Relaxed structures: Fm-3m CaF2(110) on Fm-3m KF(100)

4 cells of CaF2(110) on 6 of KF(100), with [001] along [001]; the film is strained by +3.1% and −2.8% in the plane and −0.4% along its normal. The learned potential PET-MAD placed the film on the substrate, for up to three pairs of terminations. DFT then relaxed up to 6 Å on each side of the interface, with the rest of the substrate held and the rest of the film rigid, and the same atoms of each slab alone.

The interface (40 Ca, 122 F and 42 K atoms), relaxed in r2SCAN+rVV10:
204
Lattice="3.7311 3.7311 0 -11.1933 11.1933 0 0 0 50.4" pbc="T T F"
K 0 0 7.357
F 1.865 1.864 7.38
K -3.731 3.731 7.357
K 0 3.731 7.357
F -1.866 5.595 7.38
F 1.865 5.595 7.38
K -7.462 7.462 7.357
K -3.731 7.462 7.357
F -5.597 9.326 7.38
F -1.866 9.326 7.38
K -7.462 11.193 7.357
F -5.597 13.058 7.38
F 0.004 0.005 9.991
K -1.857 1.873 10.004
K 1.875 1.873 10.004
F -3.728 3.736 9.991
F 0.004 3.736 9.991
K -5.588 5.604 10.004
K -1.857 5.604 10.004
F -7.459 7.468 9.991
F -3.728 7.468 9.991
K -9.319 9.335 10.004
K -5.588 9.335 10.004
F -7.459 11.199 9.991
K 0 0 12.647
F -1.866 1.866 12.647
F 1.866 1.866 12.647
K -3.731 3.731 12.647
K 0 3.731 12.647
F -5.597 5.597 12.647
F -1.866 5.597 12.647
K -7.462 7.462 12.647
K -3.731 7.462 12.647
F -9.328 9.328 12.647
F -5.597 9.328 12.647
K -7.462 11.193 12.647
F 0 0 15.286
K -1.866 1.866 15.286
K 1.866 1.866 15.286
F -3.731 3.731 15.286
F 0 3.731 15.286
K -5.597 5.597 15.286
K -1.866 5.597 15.286
F -7.462 7.462 15.286
F -3.731 7.462 15.286
K -9.328 9.328 15.286
K -5.597 9.328 15.286
F -7.462 11.193 15.286
K 0 0 17.924
F -1.866 1.866 17.924
F 1.866 1.866 17.924
K -3.731 3.731 17.924
K 0 3.731 17.924
F -5.597 5.597 17.924
F -1.866 5.597 17.924
K -7.462 7.462 17.924
K -3.731 7.462 17.924
F -9.328 9.328 17.924
F -5.597 9.328 17.924
K -7.462 11.193 17.924
K -1.845 1.851 20.539
K -5.59 5.59 20.52
F -3.742 7.472 20.495
K -9.332 9.332 20.519
F -7.43 11.161 20.494
F -0.01 3.746 20.604
F 3.721 3.74 20.627
K -1.914 5.643 20.597
F 0.028 7.433 20.636
K -5.583 9.312 20.564
F -3.727 11.188 20.64
K -9.281 13.01 20.709
F -5.572 5.572 22.971
F -9.297 9.298 22.983
F -1.859 1.877 23.095
K -0.197 3.945 23.09
K -3.814 7.546 23.095
K -7.242 10.975 23.061
K -3.737 3.736 23.567
F -2.08 5.81 23.602
F -5.524 9.252 23.622
K -3.734 11.194 23.56
K -7.433 14.892 23.561
F -8.941 12.667 23.656
F -7.774 9.704 25.745
F -5.984 11.498 25.744
F -2.113 4.013 25.844
F -0.289 5.829 25.841
F -4.932 6.876 25.757
F -3.152 8.655 25.755
F 0.541 1.345 25.897
F 2.371 3.18 25.895
Ca -2.605 6.326 25.88
Ca -5.472 9.194 25.899
Ca -8.348 12.068 25.863
Ca 0.139 3.575 26.154
Ca -2.194 9.647 27.611
Ca -5.012 12.463 27.609
F -3.593 5.427 27.707
Ca 0.592 6.857 27.727
F -1.707 7.312 27.706
F -6.418 8.236 27.705
F -4.515 10.139 27.705
F -9.219 11.056 27.709
F -7.338 12.939 27.708
Ca 3.401 4.048 27.752
F -0.835 2.636 27.869
F 1.079 4.551 27.869
F -2.207 4.083 29.648
F -0.365 5.925 29.648
Ca -2.685 6.404 29.639
F -4.996 6.858 29.601
F -3.138 8.714 29.6
Ca -5.468 9.187 29.624
F -7.795 9.657 29.603
F -5.938 11.514 29.602
Ca -8.248 11.966 29.637
F 0.622 1.259 29.653
F 2.458 3.096 29.654
Ca 0.126 3.593 29.715
F -0.812 2.65 31.537
Ca 3.393 4.056 31.538
F 1.07 4.531 31.538
F -3.61 5.448 31.537
Ca 0.595 6.854 31.538
F -1.728 7.329 31.538
F -6.409 8.246 31.537
Ca -2.204 9.653 31.538
F -4.526 10.128 31.538
F -9.207 11.045 31.537
Ca -5.002 12.451 31.538
F -7.325 12.926 31.538
F 0.604 1.266 33.449
F 2.453 3.116 33.449
Ca 0.128 3.59 33.449
F -2.194 4.065 33.449
F -0.346 5.915 33.449
Ca -2.67 6.388 33.449
F -4.993 6.863 33.449
F -3.144 8.713 33.449
Ca -5.468 9.186 33.449
F -7.791 9.661 33.449
F -5.942 11.511 33.449
Ca -8.267 11.985 33.449
F -0.812 2.65 35.36
Ca 3.393 4.056 35.36
F 1.07 4.531 35.36
F -3.61 5.448 35.36
Ca 0.595 6.854 35.36
F -1.728 7.329 35.36
F -6.409 8.246 35.36
Ca -2.204 9.653 35.36
F -4.526 10.128 35.36
F -9.207 11.045 35.36
Ca -5.002 12.451 35.36
F -7.325 12.926 35.36
F 0.604 1.266 37.271
F 2.453 3.116 37.271
Ca 0.128 3.59 37.271
F -2.194 4.065 37.271
F -0.346 5.915 37.271
Ca -2.67 6.388 37.271
F -4.993 6.863 37.271
F -3.144 8.713 37.271
Ca -5.468 9.186 37.271
F -7.791 9.661 37.271
F -5.942 11.511 37.271
Ca -8.267 11.985 37.271
F -0.808 2.65 39.194
Ca 3.393 4.056 39.162
F 1.071 4.529 39.194
F -3.607 5.449 39.194
Ca 0.595 6.854 39.162
F -1.728 7.328 39.194
F -6.405 8.247 39.194
Ca -2.204 9.652 39.162
F -4.526 10.126 39.194
F -9.203 11.045 39.194
Ca -5.002 12.45 39.162
F -7.324 12.925 39.194
F 0.61 1.268 41.071
F 2.449 3.109 41.073
F -2.188 4.066 41.071
F -0.349 5.907 41.073
F -4.986 6.865 41.071
F -3.148 8.705 41.073
F -7.785 9.663 41.071
F -5.946 11.504 41.073
Ca 0.129 3.586 41.163
Ca -2.669 6.385 41.163
Ca -5.468 9.183 41.163
Ca -8.266 11.981 41.163
Ca 3.395 4.051 42.849
Ca 0.597 6.849 42.849
Ca -2.201 9.648 42.849
Ca -5 12.446 42.849
F -0.848 2.608 43.009
F 1.111 4.564 43.016
F -3.646 5.406 43.009
F -1.688 7.362 43.016
F -6.445 8.204 43.009
F -4.486 10.161 43.016
F -9.243 11.003 43.009
F -7.284 12.959 43.016

The strained slab of Fm-3m CaF2(110) alone (40 Ca and 80 F atoms), relaxed in r2SCAN+rVV10:
120
Lattice="3.7311 3.7311 0 -11.1933 11.1933 0 0 0 30.24" pbc="T T F"
F 0.635 1.3 6.533
F 2.416 3.081 6.535
F -2.162 4.099 6.534
F -0.384 5.878 6.535
F -4.962 6.897 6.533
F -3.181 8.678 6.535
F -7.76 9.695 6.533
F -5.98 11.475 6.535
Ca 0.127 3.589 6.68
Ca -2.672 6.388 6.68
Ca -5.47 9.186 6.68
Ca -8.269 11.985 6.68
Ca 3.391 4.056 8.375
Ca 0.592 6.855 8.375
Ca -2.206 9.653 8.375
Ca -5.004 12.451 8.375
F -0.819 2.645 8.463
F 1.071 4.535 8.462
F -3.617 5.444 8.462
F -1.727 7.334 8.462
F -6.415 8.242 8.462
F -4.526 10.132 8.462
F -9.213 11.04 8.462
F -7.324 12.93 8.462
F 0.6 1.266 10.34
F 2.45 3.117 10.34
F -2.199 4.065 10.34
F -0.348 5.915 10.34
F -4.997 6.863 10.34
F -3.146 8.714 10.34
F -7.795 9.661 10.34
F -5.944 11.512 10.34
Ca 0.126 3.591 10.37
Ca -2.673 6.389 10.37
Ca -5.471 9.188 10.37
Ca -8.269 11.986 10.37
F -0.816 2.651 12.254
Ca 3.39 4.058 12.254
F 1.067 4.532 12.254
F -3.614 5.45 12.254
Ca 0.591 6.856 12.254
F -1.731 7.331 12.254
F -6.412 8.248 12.254
Ca -2.207 9.654 12.254
F -4.53 10.129 12.254
F -9.21 11.046 12.254
Ca -5.005 12.453 12.254
F -7.328 12.928 12.254
F 0.601 1.268 14.165
F 2.449 3.118 14.165
Ca 0.125 3.591 14.165
F -2.198 4.066 14.165
F -0.349 5.916 14.165
Ca -2.673 6.389 14.165
F -4.996 6.864 14.165
F -3.148 8.714 14.165
Ca -5.472 9.188 14.165
F -7.795 9.663 14.165
F -5.946 11.513 14.165
Ca -8.27 11.986 14.165
F -0.816 2.651 16.076
Ca 3.39 4.058 16.076
F 1.067 4.532 16.076
F -3.614 5.45 16.076
Ca 0.591 6.856 16.076
F -1.731 7.331 16.076
F -6.412 8.248 16.076
Ca -2.207 9.654 16.076
F -4.53 10.129 16.076
F -9.21 11.046 16.076
Ca -5.005 12.453 16.076
F -7.328 12.928 16.076
F 0.601 1.268 17.987
F 2.449 3.118 17.987
Ca 0.125 3.591 17.987
F -2.198 4.066 17.987
F -0.349 5.916 17.987
Ca -2.673 6.389 17.987
F -4.996 6.864 17.987
F -3.148 8.714 17.987
Ca -5.472 9.188 17.987
F -7.795 9.663 17.987
F -5.946 11.513 17.987
Ca -8.27 11.986 17.987
F -0.812 2.652 19.91
Ca 3.39 4.057 19.878
F 1.067 4.531 19.91
F -3.61 5.45 19.91
Ca 0.591 6.855 19.878
F -1.731 7.329 19.91
F -6.409 8.248 19.91
Ca -2.207 9.654 19.878
F -4.529 10.128 19.91
F -9.207 11.047 19.91
Ca -5.005 12.452 19.878
F -7.328 12.926 19.91
F 0.607 1.27 21.787
F 2.446 3.11 21.789
F -2.192 4.068 21.787
F -0.353 5.908 21.789
F -4.99 6.866 21.787
F -3.151 8.707 21.789
F -7.788 9.665 21.787
F -5.949 11.505 21.789
Ca 0.126 3.588 21.879
Ca -2.673 6.386 21.879
Ca -5.471 9.184 21.879
Ca -8.269 11.983 21.879
Ca 3.392 4.053 23.565
Ca 0.593 6.851 23.565
Ca -2.205 9.649 23.565
Ca -5.003 12.447 23.565
F -0.851 2.609 23.725
F 1.107 4.566 23.732
F -3.65 5.407 23.725
F -1.691 7.364 23.732
F -6.448 8.206 23.725
F -4.489 10.162 23.732
F -9.246 11.004 23.725
F -7.288 12.96 23.732
